Relaxed structures from a DFT study of interstitial H near the interface of SiO2 on Si0.5Ge0.5(001) strained to Si

They can include metastable forms and reference structures, such as a clean host or a free molecule. Learned potentials proposed many of the starting structures, and made any amorphous part.

A periodic cell (Ge44H7O69Si89, charge -1), relaxed in r2SCAN:
209
Lattice="10.8886 0 0 0 10.8886 0 0.5626 0.159 30.5215" pbc="T T T"
O 2.838 8.169 0.156
O 8.356 2.682 0.264
Si 4.388 4.16 0.644
Si 1.665 7.089 0.587
Si 3.895 9.341 0.639
Si 1.306 1.25 0.699
Si 7.493 7.372 0.732
Si 9.13 9.136 0.72
Si 7.256 1.57 0.787
Si 9.436 3.798 0.82
Si 2.78 5.403 1.871
Ge 5.608 8.243 1.921
Si 8.298 5.514 1.975
Ge 0.118 8.249 1.958
Si 2.778 10.886 2.024
Ge 5.7 2.818 2.075
Si 8.264 10.834 2.115
Ge 0.08 2.636 2.167
Ge 4.195 6.775 3.295
Ge 4.202 1.391 3.367
Si 1.517 4.08 3.388
Ge 9.696 6.799 3.417
Si 1.465 9.556 3.441
Si 7.015 4.18 3.473
Si 6.866 9.554 3.474
Ge 9.606 1.271 3.56
Si 2.865 8.177 4.739
Si 2.871 2.768 4.79
Ge 0.155 5.397 4.84
Ge 5.543 5.447 4.828
Si 8.291 8.193 4.788
Si 8.309 2.773 4.853
Ge 0.125 10.814 4.936
Ge 5.52 10.895 4.867
Ge 1.538 1.382 6.226
Ge 6.952 1.394 6.241
Si 4.184 4.086 6.23
Ge 1.558 6.811 6.206
Ge 6.964 6.827 6.222
Si 4.145 9.508 6.217
Si 9.655 4.068 6.256
Si 9.595 9.482 6.271
Ge 5.573 2.77 7.649
Si 2.858 5.418 7.637
Si 8.29 5.406 7.617
Ge 5.567 8.212 7.634
Ge 11.027 8.164 7.633
Si 2.83 10.85 7.626
Si 8.276 10.862 7.641
Ge 0.15 2.741 7.665
Ge 4.175 1.351 9.012
Ge 9.643 6.76 9.028
Si 1.501 9.519 9.04
Ge 9.626 1.34 9.061
Si 1.541 4.075 9.053
Si 6.975 4.087 9.053
Ge 4.198 6.799 9.055
Si 6.941 9.543 9.054
Si 2.881 2.735 10.444
Si 2.847 8.198 10.443
Si 8.294 8.161 10.393
Ge 5.546 10.885 10.448
Si 8.296 2.744 10.465
Ge 5.595 5.405 10.468
Ge 11.026 5.375 10.45
Ge 11.016 10.831 10.472
Ge 1.557 1.342 11.848
Ge 1.538 6.768 11.84
Si 9.594 9.467 11.818
Si 4.163 9.557 11.848
Ge 6.913 1.391 11.877
Si 4.219 4.055 11.867
Si 9.656 4.051 11.874
Ge 7.003 6.799 11.862
Si 2.905 5.397 13.249
Ge 10.96 8.101 13.208
Ge 5.578 8.227 13.187
Si 8.222 10.792 13.176
Ge 11.062 2.711 13.254
Si 8.337 5.394 13.279
Si 2.861 10.87 13.315
Ge 5.558 2.776 13.377
Ge 9.611 1.231 14.508
Si 1.586 4.053 14.642
Ge 4.267 6.83 14.616
Si 1.461 9.427 14.555
Si 7.02 4.128 14.743
Ge 9.647 6.749 14.749
Si 6.91 9.514 14.657
Ge 4.169 1.365 14.822
Si 10.938 10.696 15.867
Si 8.371 2.634 15.971
Si 2.806 8.144 15.964
Ge 11.125 5.349 16.09
Ge 5.816 5.695 16.112
Si 8.262 8.201 16.052
Si 3.013 2.967 16.205
Ge 5.609 10.843 16.174
O 1.083 0.828 16.622
Si 10.088 3.564 17.251
Si 4.234 4.569 17.335
Si 9.435 9.707 17.345
Si 7.311 1.119 17.408
Si 1.833 6.548 17.381
Si 3.989 9.55 17.38
O 2.3 2.631 17.698
Si 0.813 1.962 17.752
Ge 6.971 7.148 17.758
O 3.074 5.603 17.89
O 8.415 10.887 17.892
H 3.076 10.51 18.06
O 5.013 3.913 18.599
H 9.679 3.965 18.606
O 6.793 1.944 18.711
O 1.124 7.172 18.7
O 10.003 8.904 18.652
Si 5.397 8.53 18.901
O 0.361 1.205 19.104
O 7.555 4.413 19.325
Si 6.322 3.353 19.36
O 9.612 6.356 19.415
Si 10.642 7.621 19.426
Si 8.031 5.955 19.619
O 5.964 9.861 19.702
O 4.912 7.481 20.064
Si 10.926 1.238 20.695
O 5.854 3.075 20.858
O 11.046 8.101 20.908
O 9.328 1.24 21.022
O 4.583 0.787 21.204
O 0.688 2.605 21.23
O 7.752 6.212 21.186
Si 5.626 10.443 21.191
O 0.645 10.747 21.312
O 3.266 3.014 21.459
Si 4.697 2.331 21.706
Si 4.689 7.654 21.676
O 6.984 0.145 21.806
Si 10.813 9.387 21.869
O 9.218 9.674 21.877
O 1.615 4.989 21.982
O 3.16 7.224 21.954
O 4.968 9.219 22.026
Si 8.559 0.249 22.076
Si 1.816 3.367 22.099
O 5.669 6.739 22.554
Si 7.13 6.03 22.697
Si 2.431 6.093 22.853
O 6.928 4.449 23.049
O 5.169 2.462 23.245
O 0.484 9.087 23.327
O 8.786 0.796 23.568
O 1.632 2.799 23.593
O 3.576 5.239 23.62
O 8.011 6.696 23.819
O 1.54 6.802 23.971
Si 6.206 3.419 24.065
H 2.048 3.24 24.341
H 8.631 8.765 24.384
Si 0.743 8.081 24.568
O 7.223 2.457 24.86
Si 8.13 1.124 25.007
O 5.375 4.261 25.176
Si 4 5.096 25.167
Si 8.695 7.473 25.173
O 10.356 7.498 25.298
O 7.244 10.763 25.539
O 1.645 8.915 25.614
O 2.785 4.223 25.814
O 4.151 6.537 25.862
O 9.361 1.469 25.998
O 8.627 5.921 26.04
O 5.453 8.853 26.265
O 7.958 8.276 26.502
Si 6.937 9.507 26.538
O 0.785 2.715 26.645
H 3.04 10.726 26.665
Si 4.584 7.664 26.947
Si 2.261 9.522 26.968
Si 10.166 2.294 27.119
Si 2.044 3.606 27.11
Si 8.949 5.274 27.442
O 9.389 3.675 27.457
O 3.256 8.366 27.576
O 3.114 2.67 27.88
O 5.276 4.215 27.949
O 1.086 9.952 28.02
O 6.889 10.189 28.026
O 1.62 4.827 28.069
O 5.428 6.877 28.098
O 10.16 6.075 28.233
O 5.384 1.506 28.259
O 10.372 1.234 28.356
O 7.629 5.329 28.409
Si 4.573 2.874 28.533
Si 6.054 5.484 28.63
Si 6.119 0.279 29.027
Si 0.562 5.56 29.04
Si 11.035 10.798 29.028
O 9.919 9.8 29.681
O 1.389 6.737 29.798
H 7.755 7.297 29.826
O 5.017 10.3 29.852
O 7.188 0.955 30.031
O 4.444 3.147 30.132
O 10.94 4.471 30.125
O 5.767 5.407 30.245
O 0.993 0.348 30.34
H 2.469 2.34 30.272

A periodic cell (Ge44H7O69Si89, charge -1), relaxed in r2SCAN:
209
Lattice="10.8886 0 0 0 10.8886 0 0.5626 0.159 30.5215" pbc="T T T"
O 2.88 8.166 0.157
O 8.388 2.677 0.258
Si 4.413 4.153 0.615
Si 1.71 7.09 0.601
Si 3.944 9.332 0.646
Si 1.336 1.238 0.708
Si 9.154 9.115 0.737
Si 7.294 1.548 0.763
Si 9.46 3.789 0.842
Si 7.516 7.358 0.754
Si 2.815 5.392 1.868
Ge 5.635 8.231 1.943
Ge 5.727 2.804 2.044
Si 8.32 5.501 1.993
Ge 0.147 8.236 1.965
Si 2.816 10.881 2.022
Si 8.289 10.823 2.116
Ge 0.114 2.628 2.174
Ge 4.218 6.762 3.304
Ge 4.23 1.392 3.364
Si 1.544 4.078 3.392
Ge 9.721 6.793 3.427
Si 1.493 9.552 3.439
Si 7.029 4.161 3.469
Si 6.891 9.552 3.484
Ge 9.63 1.262 3.56
Si 2.883 8.169 4.74
Si 2.894 2.763 4.792
Ge 0.178 5.391 4.846
Ge 5.564 5.431 4.832
Si 8.313 8.189 4.796
Si 8.327 2.761 4.852
Ge 0.148 10.805 4.937
Ge 5.54 10.894 4.87
Ge 1.555 1.379 6.228
Ge 6.97 1.39 6.246
Si 4.201 4.08 6.238
Ge 1.576 6.809 6.21
Ge 6.98 6.82 6.224
Si 4.16 9.504 6.215
Si 9.67 4.062 6.254
Si 9.616 9.479 6.277
Si 2.873 5.415 7.641
Si 8.305 5.399 7.619
Ge 0.154 8.158 7.639
Ge 5.577 8.206 7.632
Si 2.843 10.843 7.626
Si 8.291 10.859 7.645
Ge 0.16 2.737 7.666
Ge 5.588 2.764 7.656
Ge 4.186 1.345 9.013
Ge 9.655 6.755 9.03
Si 1.513 9.515 9.045
Ge 9.635 1.34 9.066
Si 1.55 4.075 9.053
Si 6.988 4.085 9.058
Ge 4.206 6.799 9.06
Si 6.948 9.541 9.051
Si 2.886 2.729 10.438
Si 8.298 8.157 10.386
Si 8.302 2.742 10.475
Ge 5.603 5.405 10.47
Ge 11.035 5.372 10.457
Si 2.854 8.196 10.453
Ge 11.023 10.828 10.472
Ge 5.553 10.881 10.451
Ge 1.561 1.341 11.845
Si 9.587 9.47 11.81
Ge 6.91 1.392 11.885
Si 4.22 4.05 11.859
Si 9.664 4.051 11.883
Ge 1.538 6.77 11.852
Ge 7.01 6.802 11.861
Si 4.169 9.558 11.857
Si 2.908 5.385 13.246
Ge 10.944 8.11 13.204
Ge 5.593 8.233 13.193
Si 8.218 10.79 13.179
Ge 11.064 2.7 13.258
Si 8.338 5.399 13.282
Si 2.86 10.876 13.319
Ge 5.546 2.776 13.382
Ge 9.605 1.226 14.512
Si 1.439 9.442 14.546
Si 1.592 4.038 14.643
Ge 4.281 6.819 14.598
Si 7.017 4.127 14.738
Si 6.913 9.524 14.679
Ge 4.157 1.37 14.839
Ge 9.632 6.766 14.755
Si 2.789 8.129 15.902
Si 10.927 10.706 15.891
Si 8.36 2.631 15.966
Ge 11.114 5.343 16.054
Ge 5.821 5.69 16.113
Si 8.26 8.216 16.089
Si 2.991 2.957 16.246
Ge 5.599 10.854 16.19
O 1.051 0.871 16.627
Si 10.062 3.593 17.24
Si 4.235 4.572 17.341
Si 1.825 6.541 17.324
Si 3.938 9.538 17.319
Si 7.297 1.145 17.439
Si 9.43 9.729 17.393
O 2.26 2.644 17.733
Si 0.761 1.981 17.786
Ge 6.945 7.161 17.785
O 3.07 5.618 17.858
O 8.39 10.9 17.908
H 3.013 10.488 17.996
O 5.031 3.982 18.623
H 9.61 4.046 18.564
O 1.099 7.178 18.615
O 6.798 2.02 18.713
O 10.006 8.935 18.7
Si 5.295 8.522 18.869
O 11.116 1.228 19.095
Si 6.326 3.407 19.405
O 7.554 4.479 19.435
Si 10.688 7.654 19.443
O 9.623 6.415 19.499
O 5.802 9.89 19.613
Si 8.04 6.025 19.675
O 4.783 7.501 20.049
Si 10.863 1.2 20.729
O 5.818 3.136 20.889
O 11.271 8.112 20.869
Si 5.641 10.492 21.131
O 9.359 1.028 21.194
O 0.657 2.61 21.176
O 7.749 6.347 21.245
O 0.845 10.782 21.212
O 4.569 0.818 21.257
O 7.051 0.238 21.476
O 3.248 3.018 21.554
Si 4.695 2.354 21.748
Si 4.606 7.719 21.659
Si 11.059 9.434 21.809
O 1.594 5.009 21.88
O 9.479 9.563 21.947
O 3.081 7.313 22.02
O 5 9.254 21.994
Si 1.75 3.377 22.062
Si 8.452 10.829 22.325
O 5.553 6.733 22.512
Si 7.037 6.133 22.692
Si 2.346 6.103 22.806
O 6.985 4.567 23.115
O 0.873 9.174 23.248
O 5.223 2.524 23.277
H 7.702 9.866 23.251
O 8.788 0.989 23.593
O 1.48 2.905 23.585
O 3.486 5.263 23.6
O 1.362 6.704 23.936
O 7.759 6.941 23.89
Si 6.228 3.507 24.09
H 1.971 3.315 24.303
Si 0.706 8.098 24.425
O 10.06 7.809 24.764
Si 8.127 1.248 25.012
O 7.24 2.614 24.968
Si 3.947 5.148 25.129
O 5.36 4.385 25.154
Si 8.628 7.271 25.204
O 7.178 10.916 25.557
O 2.779 4.248 25.822
O 4.071 6.603 25.812
O 1.408 8.645 25.766
O 8.793 5.878 26.047
O 9.336 1.489 26.077
O 7.981 8.41 26.172
O 5.46 8.861 26.21
Si 6.904 9.593 26.432
H 2.858 10.633 26.377
O 0.805 2.706 26.676
Si 4.571 7.69 26.902
Si 2.174 9.458 26.924
Si 2.079 3.589 27.113
Si 10.197 2.274 27.166
O 9.432 3.667 27.533
Si 9.022 5.24 27.51
O 3.278 8.424 27.558
O 3.173 2.643 27.837
O 5.353 4.169 27.92
O 5.432 6.858 28.013
O 6.923 10.121 27.984
O 1.666 4.79 28.109
O 1.113 9.966 28.05
O 10.226 6.082 28.236
O 5.429 1.463 28.252
O 7.647 5.399 28.348
O 10.407 1.232 28.409
Si 4.625 2.839 28.508
Si 6.059 5.479 28.587
Si 6.185 0.235 29.005
Si 0.623 5.552 29.069
Si 11.055 10.785 29.07
O 9.936 9.773 29.689
O 1.446 6.742 29.795
H 7.771 7.287 29.849
O 5.098 10.264 29.855
O 7.273 0.922 29.983
O 4.468 3.14 30.099
O 10.954 4.49 30.146
H 2.477 2.302 30.239
O 5.775 5.408 30.197
O 0.999 0.316 30.393

A periodic cell (Ge44H7O69Si89, charge -1), relaxed in r2SCAN:
209
Lattice="10.8886 0 0 0 10.8886 0 0.5626 0.159 30.5215" pbc="T T T"
O 8.392 2.652 0.249
O 2.886 8.143 0.151
Si 4.412 4.117 0.626
Si 1.717 7.063 0.588
Si 3.96 9.309 0.617
Si 1.325 1.222 0.682
Si 7.301 1.518 0.748
Si 9.158 9.084 0.738
Si 9.462 3.762 0.841
Si 7.513 7.336 0.752
Si 2.816 5.371 1.867
Ge 5.636 8.215 1.94
Ge 5.736 2.773 2.04
Si 8.321 5.481 1.986
Ge 0.155 8.212 1.957
Si 2.823 10.87 1.985
Si 8.295 10.803 2.11
Ge 0.114 2.603 2.172
Ge 4.214 6.751 3.3
Ge 4.223 1.377 3.352
Si 1.538 4.066 3.386
Ge 9.718 6.781 3.421
Si 1.5 9.546 3.416
Si 7.027 4.147 3.462
Si 6.889 9.543 3.478
Ge 9.625 1.248 3.559
Si 2.883 8.168 4.731
Si 2.895 2.757 4.784
Si 8.327 2.757 4.848
Ge 0.177 5.385 4.842
Ge 5.564 5.424 4.825
Si 8.313 8.184 4.79
Ge 0.155 10.796 4.925
Ge 5.538 10.89 4.861
Ge 1.551 1.38 6.219
Ge 6.963 1.393 6.239
Si 4.196 4.081 6.232
Ge 1.57 6.813 6.203
Ge 6.976 6.821 6.217
Si 4.157 9.507 6.208
Si 9.666 4.064 6.25
Si 9.615 9.48 6.269
Si 2.869 5.424 7.634
Si 8.303 5.407 7.613
Ge 0.151 8.165 7.637
Ge 5.576 8.215 7.624
Si 2.842 10.852 7.619
Si 8.29 10.867 7.636
Ge 0.161 2.744 7.66
Ge 5.587 2.772 7.652
Ge 4.178 1.36 9.008
Si 1.543 4.09 9.048
Ge 9.647 6.767 9.027
Si 1.51 9.531 9.039
Si 6.944 9.555 9.044
Ge 9.63 1.355 9.06
Si 6.982 4.101 9.054
Ge 4.198 6.819 9.052
Si 2.886 2.755 10.434
Si 8.294 8.176 10.382
Ge 5.547 10.897 10.445
Si 8.302 2.764 10.47
Ge 5.601 5.435 10.46
Ge 11.029 5.39 10.456
Si 2.847 8.215 10.451
Ge 11.024 10.851 10.465
Ge 1.558 1.371 11.84
Si 4.211 4.098 11.849
Si 9.589 9.492 11.798
Ge 6.902 1.419 11.87
Si 9.654 4.079 11.889
Ge 1.524 6.797 11.854
Ge 6.999 6.832 11.863
Si 4.162 9.579 11.857
Ge 10.932 8.135 13.213
Ge 5.577 8.253 13.205
Si 8.213 10.812 13.153
Ge 11.071 2.738 13.258
Si 2.902 5.428 13.254
Si 8.33 5.439 13.289
Si 2.854 10.906 13.314
Ge 5.554 2.836 13.354
Ge 9.599 1.253 14.477
Si 1.438 9.465 14.547
Ge 4.266 6.851 14.634
Si 1.584 4.091 14.656
Si 7.003 4.18 14.747
Si 6.92 9.551 14.661
Ge 4.16 1.445 14.79
Ge 9.61 6.808 14.779
Si 8.386 2.684 15.925
Si 2.791 8.191 15.943
Si 10.906 10.732 15.863
Ge 11.116 5.407 16.082
Si 8.212 8.238 16.125
Ge 5.638 10.959 16.106
Si 3.013 3.015 16.233
Ge 5.808 5.73 16.161
O 1.021 0.931 16.565
Si 10.053 3.641 17.247
Si 3.962 9.718 17.231
Si 7.319 1.221 17.391
Si 4.222 4.613 17.398
Si 1.813 6.609 17.386
Si 9.407 9.767 17.379
Si 0.771 2.026 17.737
O 2.273 2.663 17.708
O 3.032 5.642 17.895
Ge 6.891 7.207 17.857
H 3.033 10.681 17.883
O 8.394 10.969 17.896
H 9.536 4.049 18.565
O 6.82 2.109 18.652
O 4.981 4.018 18.706
O 1.06 7.225 18.681
O 9.971 8.99 18.707
Si 5.224 8.661 18.799
O 11.214 1.217 19.061
Si 6.302 3.433 19.441
O 9.545 6.429 19.428
Si 10.594 7.669 19.442
O 7.493 4.532 19.542
O 5.873 9.887 19.696
Si 7.974 6.082 19.819
O 4.349 7.728 19.805
Si 10.926 1.204 20.655
O 5.848 2.936 20.884
O 11.038 8.109 20.927
O 9.331 1.14 20.989
O 0.678 2.559 21.227
O 0.701 10.733 21.249
Si 5.634 10.301 21.258
O 7.848 6.455 21.368
Si 4.506 7.532 21.421
O 4.619 0.659 21.452
O 3.272 2.882 21.545
O 5.499 6.335 21.728
Si 4.724 2.244 21.806
O 7.045 10.821 21.829
Si 10.927 9.394 21.898
O 1.627 4.903 21.984
O 3.004 7.236 21.97
O 5.045 8.982 21.995
Si 8.589 0.213 22.113
Si 1.81 3.284 22.12
O 9.355 9.682 22.149
Si 6.887 6.245 22.808
Si 2.369 6.051 22.855
O 6.957 4.6 23.157
O 5.236 2.506 23.317
O 0.763 9.116 23.299
O 8.733 0.944 23.539
O 1.574 2.747 23.623
O 3.558 5.284 23.644
O 8.215 6.89 23.731
H 5.984 6.83 23.867
O 1.391 6.677 23.979
Si 6.235 3.529 24.108
H 2.014 3.19 24.358
Si 0.787 8.073 24.527
Si 8.102 1.211 24.994
O 7.251 2.579 24.953
O 5.35 4.302 25.236
Si 3.966 5.108 25.183
Si 8.737 7.197 25.195
O 10.238 7.79 25.152
O 7.196 10.809 25.428
O 1.685 8.733 25.687
O 2.757 4.191 25.802
O 4.036 6.526 25.943
O 9.348 1.424 26.014
O 8.765 5.801 26.066
O 7.952 8.331 26.097
O 5.443 8.825 26.23
Si 6.91 9.523 26.386
H 2.997 10.684 26.604
O 0.809 2.64 26.672
Si 4.592 7.646 26.962
Si 2.281 9.465 26.99
Si 10.193 2.207 27.135
Si 2.08 3.536 27.107
O 9.424 3.588 27.517
Si 9.024 5.169 27.515
O 3.326 8.393 27.658
O 3.186 2.604 27.831
O 5.35 4.154 27.948
O 6.963 10.138 27.909
O 1.104 9.892 28.034
O 1.674 4.733 28.108
O 5.505 6.843 28.054
O 10.236 6.012 28.229
O 5.447 1.444 28.251
O 10.381 1.149 28.364
O 7.675 5.315 28.398
Si 4.63 2.813 28.515
Si 6.088 5.443 28.619
Si 6.213 0.204 28.972
Si 11.053 10.726 29.049
Si 0.635 5.505 29.065
O 9.938 9.724 29.687
O 1.457 6.702 29.784
H 7.766 7.277 29.844
O 5.14 10.202 29.812
O 7.295 0.881 29.967
O 4.464 3.104 30.108
H 2.443 2.304 30.215
O 10.972 4.453 30.154
O 5.787 5.374 30.226
O 0.999 0.295 30.359

A periodic cell (Ge44H7O69Si89, charge -1), relaxed in r2SCAN:
209
Lattice="10.8886 0 0 0 10.8886 0 0.5626 0.159 30.5215" pbc="T T T"
O 2.869 8.148 0.135
O 8.382 2.658 0.245
Si 4.4 4.138 0.617
Si 1.697 7.07 0.578
Si 3.943 9.309 0.616
Si 1.321 1.225 0.7
Si 7.285 1.53 0.746
Si 7.505 7.339 0.75
Si 9.145 9.094 0.733
Si 9.454 3.771 0.828
Si 2.803 5.383 1.863
Ge 5.625 8.217 1.936
Ge 5.723 2.789 2.036
Si 8.316 5.485 1.986
Ge 0.142 8.218 1.955
Si 2.817 10.866 1.996
Si 8.28 10.81 2.105
Ge 0.107 2.619 2.169
Ge 4.206 6.754 3.301
Ge 4.221 1.379 3.353
Si 1.534 4.072 3.389
Ge 9.713 6.782 3.423
Si 1.492 9.542 3.423
Si 7.022 4.149 3.464
Si 6.881 9.544 3.477
Ge 9.618 1.254 3.553
Si 2.876 8.165 4.74
Si 2.888 2.756 4.785
Ge 0.171 5.386 4.848
Ge 5.557 5.423 4.827
Si 8.306 8.183 4.791
Si 8.32 2.755 4.851
Ge 0.145 10.798 4.924
Ge 5.532 10.889 4.867
Ge 1.547 1.374 6.221
Ge 6.961 1.387 6.247
Si 4.193 4.075 6.235
Ge 1.567 6.808 6.214
Ge 6.972 6.816 6.221
Si 4.154 9.502 6.218
Si 9.662 4.058 6.257
Si 9.61 9.476 6.271
Si 2.868 5.414 7.643
Si 8.298 5.4 7.62
Ge 0.146 8.161 7.644
Ge 5.574 8.205 7.636
Si 2.835 10.845 7.627
Si 8.288 10.858 7.645
Ge 0.158 2.734 7.667
Ge 5.581 2.765 7.659
Ge 4.175 1.35 9.018
Ge 9.644 6.759 9.035
Ge 9.631 1.341 9.071
Si 1.544 4.075 9.058
Si 6.979 4.091 9.063
Ge 4.2 6.8 9.066
Si 1.506 9.523 9.05
Si 6.946 9.543 9.057
Si 8.295 8.163 10.401
Si 2.883 2.739 10.453
Si 8.3 2.75 10.476
Ge 5.6 5.413 10.482
Ge 11.028 5.376 10.459
Si 2.848 8.203 10.457
Ge 11.019 10.835 10.486
Ge 5.546 10.886 10.452
Si 9.588 9.474 11.829
Ge 1.556 1.353 11.863
Ge 6.905 1.402 11.88
Si 4.217 4.065 11.879
Si 9.654 4.064 11.892
Ge 1.529 6.777 11.853
Ge 7.001 6.814 11.882
Si 4.166 9.564 11.863
Ge 10.945 8.105 13.228
Ge 5.579 8.242 13.217
Si 8.2 10.796 13.179
Ge 11.059 2.723 13.271
Si 2.905 5.414 13.261
Si 8.335 5.414 13.302
Si 2.863 10.881 13.329
Ge 5.559 2.792 13.39
Ge 9.583 1.244 14.499
Ge 4.264 6.843 14.643
Si 1.462 9.428 14.561
Si 1.581 4.078 14.655
Si 6.903 9.538 14.695
Ge 4.177 1.378 14.835
Si 7.011 4.157 14.766
Ge 9.62 6.779 14.793
Si 10.926 10.714 15.841
Si 8.364 2.652 15.976
Si 2.811 8.17 15.989
Ge 11.123 5.381 16.107
Si 8.23 8.231 16.123
Si 3.027 2.995 16.203
Ge 5.822 5.734 16.153
Ge 5.596 10.863 16.218
O 1.079 0.911 16.495
Si 10.081 3.593 17.253
Si 7.307 1.157 17.438
Si 4.234 4.595 17.358
Si 1.833 6.578 17.406
Si 3.956 9.59 17.428
Si 9.443 9.754 17.372
Si 0.813 1.986 17.681
O 2.306 2.638 17.687
Ge 6.867 7.245 17.843
O 3.062 5.617 17.907
O 8.429 10.939 17.91
H 2.994 10.585 17.982
O 5.012 3.931 18.619
H 9.672 3.965 18.617
O 6.829 2.013 18.736
O 1.117 7.216 18.714
O 10.02 8.971 18.69
O 0.351 1.137 18.974
Si 5.277 8.608 19.068
O 7.561 4.502 19.323
Si 6.348 3.424 19.372
O 9.592 6.405 19.373
Si 10.631 7.655 19.434
Si 8.013 6.043 19.641
O 5.97 9.992 19.663
O 4.777 7.708 20.281
Si 11.016 1.183 20.575
O 5.936 3.198 20.897
O 9.447 1.242 20.991
O 10.966 8.081 20.952
O 0.848 2.511 21.079
O 4.682 0.895 21.214
O 7.832 6.281 21.239
Si 5.715 10.529 21.186
O 0.738 10.689 21.165
O 3.355 3.109 21.5
O 7.107 0.244 21.731
Si 4.784 2.423 21.723
O 2.966 7.036 21.694
Si 10.911 9.412 21.866
O 1.461 4.865 22.019
Si 4.46 7.803 22.047
Si 8.649 0.343 22.087
Si 1.849 3.291 22.066
O 5.154 9.352 22.09
O 9.344 9.768 22.107
O 5.581 6.644 22.469
Si 7.056 6.12 22.671
Si 2.314 6.04 22.751
O 7.084 4.562 23.177
O 5.274 2.551 23.264
O 0.755 9.172 23.273
O 1.649 2.617 23.524
H 3.962 8.074 23.456
O 8.786 1.007 23.552
O 3.464 5.236 23.589
O 7.81 6.977 23.841
O 1.385 6.71 23.904
Si 6.255 3.528 24.108
H 2.025 3.069 24.286
Si 0.722 8.066 24.444
O 10.096 7.737 24.848
Si 8.113 1.217 24.996
O 7.228 2.57 24.986
Si 3.924 5.12 25.111
O 5.36 4.386 25.154
Si 8.633 7.217 25.201
O 7.219 10.799 25.403
O 2.774 4.174 25.79
O 1.441 8.658 25.752
O 4.021 6.538 25.868
O 9.335 1.424 26.042
O 8.736 5.808 26.027
O 7.981 8.358 26.168
O 5.46 8.816 26.191
Si 6.902 9.544 26.389
H 2.874 10.644 26.409
O 0.786 2.667 26.653
Si 4.561 7.655 26.895
Si 2.193 9.454 26.928
Si 10.183 2.227 27.145
Si 2.062 3.556 27.09
O 9.399 3.609 27.502
Si 8.993 5.186 27.493
O 3.291 8.418 27.564
O 3.141 2.618 27.847
O 5.316 4.157 27.919
O 6.929 10.17 27.901
O 5.444 6.847 28.012
O 1.642 4.769 28.068
O 1.117 9.942 28.051
O 5.405 1.454 28.248
O 10.203 6.034 28.203
O 10.385 1.187 28.385
O 7.631 5.344 28.35
Si 4.595 2.826 28.512
Si 6.043 5.457 28.585
Si 6.182 0.225 28.975
Si 0.607 5.524 29.042
Si 11.047 10.753 29.064
O 9.929 9.74 29.68
O 1.429 6.714 29.773
H 7.761 7.269 29.843
O 5.121 10.212 29.814
O 7.268 0.906 29.959
O 4.447 3.124 30.104
O 10.943 4.462 30.121
H 2.451 2.287 30.223
O 5.76 5.391 30.194
O 0.974 0.306 30.39
